Relaxed surfaces of TiIrSn (F-43m)

Miller indices refer to the conventional cell with roughly a = 6.2 Å. A slab's termination, or an adsorbate's site, needn't be the most stable one. Unless it was free, the lattice is the bulk crystal's, which may come from another functional.

A (110) slab (4 Ir, 4 Sn and 4 Ti atoms, net moment 2 μB), relaxed in RPBE:
12
Lattice="4.4182 0 0 0 6.2482 0 0 0 21.3272" pbc="T T F"
Sn 0 3.202 7.184
Ir 2.209 1.59 7.509
Ti 0 0.144 7.624
Ti 2.209 3.01 9.524
Ir 0 4.637 9.48
Sn 2.209 6.161 9.661
Sn 0 3.037 11.666
Ir 2.209 1.513 11.848
Ti 0 6.134 11.804
Ti 2.209 3.268 13.703
Ir 0 4.714 13.818
Sn 2.209 0.078 14.144

A (110) slab with CO added as an adsorbate (1 C, 8 Ir, 1 O, 8 Sn and 8 Ti atoms, net moment 2.6 μB), relaxed in RPBE with the first 12 atoms held:
26
Lattice="4.4182 6.2482 0 -4.4182 6.2482 0 0 0 21.3272" pbc="T T F"
Sn 0 3.202 5.934
Sn 0 9.45 5.934
Ir -2.209 7.838 6.259
Ir 2.209 7.838 6.259
Ti 0 0.144 6.374
Ti 0 6.392 6.374
Ir 0 4.637 8.23
Ir 0 10.886 8.23
Ti -2.209 9.258 8.274
Ti 2.209 9.258 8.274
Sn -2.209 6.161 8.411
Sn 2.209 6.161 8.411
Sn 0 9.306 10.42
Sn 0 3.082 10.458
Ti -0.002 6.196 10.528
Ti 0.002 12.395 10.536
Ir -2.204 7.768 10.588
Ir 2.203 7.767 10.591
Ti -2.18 9.395 12.52
Ti 2.181 9.408 12.514
Ir 0.004 10.955 12.56
Sn 2.132 6.143 12.743
Sn -2.131 6.157 12.754
Ir -0.002 4.437 12.858
C 0 3.711 14.595
O 0.001 3.299 15.694

A (110) slab with CO added as an adsorbate (1 C, 8 Ir, 1 O, 8 Sn and 8 Ti atoms, net moment 2.7 μB), relaxed in RPBE with the first 12 atoms held:
26
Lattice="4.4182 6.2482 0 -4.4182 6.2482 0 0 0 21.3272" pbc="T T F"
Sn 0 3.202 5.934
Sn 0 9.45 5.934
Ir -2.209 7.838 6.259
Ir 2.209 7.838 6.259
Ti 0 0.144 6.374
Ti 0 6.392 6.374
Ir 0 4.637 8.23
Ir 0 10.886 8.23
Ti -2.209 9.258 8.274
Ti 2.209 9.258 8.274
Sn -2.209 6.161 8.411
Sn 2.209 6.161 8.411
Sn 0.002 9.296 10.412
Sn 0.015 3.083 10.463
Ti 0.008 6.188 10.547
Ti -0.032 12.396 10.537
Ir -2.202 7.76 10.601
Ir 2.209 7.774 10.573
Ti 2.172 9.332 12.543
Sn -2.166 6.042 12.643
Ti -2.075 9.376 12.581
Ir -0.053 10.931 12.555
Ir -0.012 4.484 12.792
Sn 2.136 6.205 12.798
C 0.637 3.376 14.15
O 1.541 2.642 14.552

A (110) slab (8 Ir, 8 Sn and 8 Ti atoms, net moment 4.1 μB), relaxed in RPBE with the first 12 atoms held:
24
Lattice="4.4182 6.2482 0 -4.4182 6.2482 0 0 0 21.3272" pbc="T T F"
Sn 0 3.202 5.934
Sn 0 9.45 5.934
Ir -2.209 7.838 6.259
Ir 2.209 7.838 6.259
Ti 0 0.144 6.374
Ti 0 6.392 6.374
Ir 0 4.637 8.23
Ir 0 10.886 8.23
Ti -2.209 9.258 8.274
Ti 2.209 9.258 8.274
Sn -2.209 6.161 8.411
Sn 2.209 6.161 8.411
Sn 0 3.039 10.417
Sn 0 9.289 10.418
Ti -0.001 6.135 10.554
Ir -2.209 7.762 10.598
Ir 2.209 7.761 10.599
Ti 0.001 12.384 10.554
Ti -2.209 3.268 12.454
Ti 2.209 3.263 12.456
Ir -0.001 4.713 12.569
Ir -0.001 10.963 12.57
Sn -2.209 6.325 12.897
Sn 2.207 6.323 12.894
